Relaxed structures: P42/mnm RuO2(110) on C2/m Lu2Si2O7(010)

3 cells of RuO2(110) on 2 of Lu2Si2O7(010), with [1-1-1] along [101]; the film is strained by +4.1% and +0.3% in the plane and −0.4% along its normal. The learned potential PET-MAD placed the film on the substrate, for up to three pairs of terminations. DFT then relaxed up to 6 Å on each side of the interface, with the rest of the substrate held and the rest of the film rigid, and the same atoms of each slab alone.

The interface (20 Lu, 118 O, 24 Ru and 20 Si atoms), relaxed in r2SCAN+rVV10:
182
Lattice="3.2907 6.5516 0 -6.1081 6.5516 0 0 0 48" pbc="T T F"
O 0.819 1.763 6.845
Lu -0.708 3.27 6.84
O -2.22 4.79 6.844
O -0.59 8.315 6.845
Lu -2.116 9.822 6.84
O -3.628 11.341 6.844
Si -3.011 5.116 8.204
Si 1.688 5.116 8.204
O -3.758 6.55 8.229
O 0.942 6.55 8.229
Si -4.504 7.983 8.206
Si 0.195 7.983 8.206
O -1.823 2.465 8.371
O 0.416 4.083 8.366
O -3.231 9.016 8.371
O -0.993 10.634 8.366
O 0.686 1.53 9.573
O -2.095 5.016 9.573
O -0.722 8.082 9.573
O -3.503 11.568 9.573
Lu -0.701 3.276 10.054
Lu -2.11 9.828 10.054
Lu -1.41 6.551 10.961
Lu 3.289 6.551 10.961
O -1.407 1.712 11.378
O -0.002 4.839 11.379
O -2.816 8.264 11.378
O -1.411 11.391 11.379
O -3.054 3.276 12.713
O 1.645 3.276 12.713
Si -3.782 4.728 12.713
Si 0.917 4.728 12.713
O -2.574 5.811 12.713
O 2.125 5.811 12.713
O -4.942 7.293 12.713
O -0.243 7.293 12.713
Si -3.735 8.375 12.713
Si 0.964 8.375 12.713
O -1.399 1.722 14.052
O -0.01 4.83 14.052
O -2.808 8.273 14.052
O -1.418 11.382 14.052
Lu 0 0 14.397
Lu -1.409 6.552 14.397
Lu -0.704 3.276 15.397
Lu -2.113 9.827 15.397
O 0.695 1.554 15.742
O -2.103 4.997 15.742
O -0.714 8.106 15.742
O -3.512 11.549 15.742
O -1.87 2.535 17.081
O 0.461 4.017 17.081
Si -3.031 5.099 17.081
Si 1.669 5.099 17.081
O -3.758 6.552 17.081
O 0.941 6.552 17.081
Si -4.486 8.004 17.081
Si 0.213 8.004 17.081
O -3.279 9.086 17.081
O -0.948 10.568 17.081
O 0.695 1.554 18.42
O -2.103 4.997 18.42
O -0.714 8.106 18.42
O -3.512 11.549 18.42
Lu -0.704 3.276 18.765
Lu -2.113 9.827 18.765
Lu 0 0 19.765
Lu -1.409 6.552 19.765
O -1.399 1.722 20.109
O -0.01 4.83 20.109
O -2.808 8.273 20.109
O -1.418 11.382 20.109
O -3.054 3.276 21.448
O 1.645 3.276 21.448
Si -3.782 4.728 21.448
Si 0.917 4.728 21.448
O -2.574 5.811 21.448
O 2.125 5.811 21.448
O -4.942 7.293 21.448
O -0.243 7.293 21.448
Si -3.735 8.375 21.448
Si 0.964 8.375 21.448
O -1.395 1.713 22.781
O -0.014 4.838 22.78
O -2.809 8.275 22.788
O -1.418 11.379 22.787
Lu -1.421 6.549 23.148
Lu -6.096 6.555 23.148
Lu -0.705 3.276 24.079
Lu -2.114 9.827 24.136
O 0.69 1.563 24.517
O -2.101 4.989 24.516
O -0.758 8.084 24.528
O -3.471 11.571 24.527
O -1.883 2.48 25.752
O 0.473 4.072 25.752
O -3.759 6.552 25.825
O -3.245 9.042 25.838
O -0.983 10.613 25.837
Si -3.011 5.114 25.881
Si 1.717 5.133 25.875
O 0.94 6.552 25.855
Si -4.507 7.99 25.882
Si 0.163 7.971 25.876
O 0.738 1.675 27.224
O -2.148 4.877 27.222
O -0.696 8.195 27.229
O -3.53 11.461 27.227
Lu -0.705 3.276 27.257
Lu -2.113 9.829 27.436
O -3.64 9.74 29.346
O -0.597 9.931 29.345
O -0.71 3.284 29.402
Ru -2.306 3.315 30.49
Ru 0.886 3.257 30.49
O -2.207 5.317 30.508
O 0.933 5.295 30.473
O -5.32 7.806 30.51
O -2.179 7.812 30.513
O 0.939 7.828 30.474
Ru -2.119 9.838 30.515
O -2.057 11.862 30.513
Ru -3.764 6.562 30.602
Ru -0.623 6.566 30.594
Ru 2.495 6.557 30.594
O -0.71 3.285 31.73
O -3.704 9.837 31.756
O -0.533 9.838 31.756
O -3.764 6.561 32.461
O -0.625 6.553 32.452
O 2.497 6.568 32.452
Ru -0.709 3.285 33.647
O 0.846 2.012 33.662
O -2.264 4.558 33.662
O 0.865 4.558 33.665
Ru -5.331 6.563 33.666
Ru -2.196 6.559 33.666
Ru 0.936 6.561 33.667
O -2.128 8.562 33.664
O 1.007 8.564 33.664
Ru -3.685 9.839 33.661
Ru -0.551 9.834 33.661
O -2.108 11.111 33.664
O -3.763 6.561 34.88
O -0.63 6.561 34.88
O 2.503 6.561 34.88
O -0.709 3.286 35.59
O -3.685 9.837 35.59
O -0.552 9.837 35.59
Ru -2.276 3.287 36.801
Ru 0.857 3.287 36.801
O -2.213 5.298 36.811
O 0.919 5.297 36.811
Ru -3.764 6.564 36.825
Ru -0.631 6.564 36.825
Ru 2.502 6.564 36.825
O -5.314 7.827 36.812
O -2.181 7.827 36.812
O 0.952 7.827 36.812
Ru -2.118 9.838 36.801
O -2.056 11.849 36.811
O -0.71 3.286 38.011
O -3.685 9.837 38.011
O -0.552 9.837 38.011
O -3.764 6.563 38.762
O -0.631 6.563 38.762
O 2.502 6.563 38.762
Ru -0.711 3.29 39.869
Ru -3.686 9.842 39.869
Ru -0.553 9.842 39.869
O 0.839 2.05 40.025
O -2.261 4.529 40.024
O 0.872 4.529 40.024
Ru -5.335 6.564 40.046
Ru -2.202 6.564 40.046
Ru 0.931 6.564 40.046
O -2.136 8.602 40.025
O 0.996 8.602 40.025
O -2.103 11.081 40.024
O -3.771 6.566 41.109
O -0.638 6.566 41.109
O 2.495 6.566 41.109

The strained slab of P42/mnm RuO2(110) alone (48 O and 24 Ru atoms), relaxed in r2SCAN+rVV10:
72
Lattice="3.2907 6.5516 0 -6.1081 6.5516 0 0 0 25.6" pbc="T T F"
O -0.712 3.286 6.936
O -3.687 9.838 6.936
O -0.554 9.838 6.936
Ru -2.279 3.286 7.998
Ru 0.854 3.286 7.998
O -2.213 5.319 8.043
O 0.919 5.319 8.043
O -5.319 7.805 8.042
O -2.186 7.805 8.042
O 0.947 7.805 8.042
Ru -2.121 9.838 7.998
O -2.056 11.871 8.043
Ru -3.766 6.562 8.194
Ru -0.633 6.562 8.194
Ru 2.5 6.562 8.194
O -0.712 3.286 9.293
O -3.687 9.838 9.293
O -0.554 9.838 9.293
O -3.766 6.561 10.041
O -0.633 6.56 10.041
O 2.5 6.561 10.041
O 0.843 2.015 11.223
Ru -0.712 3.285 11.211
O -2.267 4.556 11.222
O 0.865 4.556 11.222
Ru -5.332 6.561 11.242
Ru -2.199 6.561 11.242
Ru 0.934 6.561 11.242
O -2.132 8.567 11.223
O 1.001 8.567 11.223
Ru -3.687 9.837 11.211
Ru -0.554 9.837 11.211
O -2.11 11.107 11.222
O -3.765 6.56 12.445
O -0.632 6.56 12.445
O 2.501 6.56 12.445
O -0.711 3.284 13.155
O -3.687 9.836 13.155
O -0.554 9.836 13.155
Ru -2.278 3.285 14.367
Ru 0.855 3.285 14.367
O -2.216 5.296 14.377
O 0.917 5.296 14.377
Ru -3.766 6.563 14.391
Ru -0.633 6.563 14.391
Ru 2.5 6.563 14.391
O -5.316 7.826 14.378
O -2.183 7.826 14.378
O 0.949 7.826 14.378
Ru -2.12 9.837 14.367
O -2.058 11.848 14.377
O -0.712 3.284 15.577
O -3.687 9.836 15.577
O -0.554 9.836 15.577
O -3.766 6.562 16.328
O -0.633 6.562 16.328
O 2.5 6.562 16.328
Ru -0.713 3.289 17.435
Ru -3.688 9.841 17.435
Ru -0.555 9.841 17.435
O 0.837 2.049 17.591
O -2.263 4.528 17.59
O 0.87 4.528 17.59
Ru -5.337 6.563 17.612
Ru -2.204 6.563 17.612
Ru 0.929 6.563 17.612
O -2.138 8.601 17.591
O 0.994 8.601 17.591
O -2.105 11.08 17.59
O -3.773 6.564 18.675
O -0.64 6.564 18.675
O 2.493 6.564 18.675
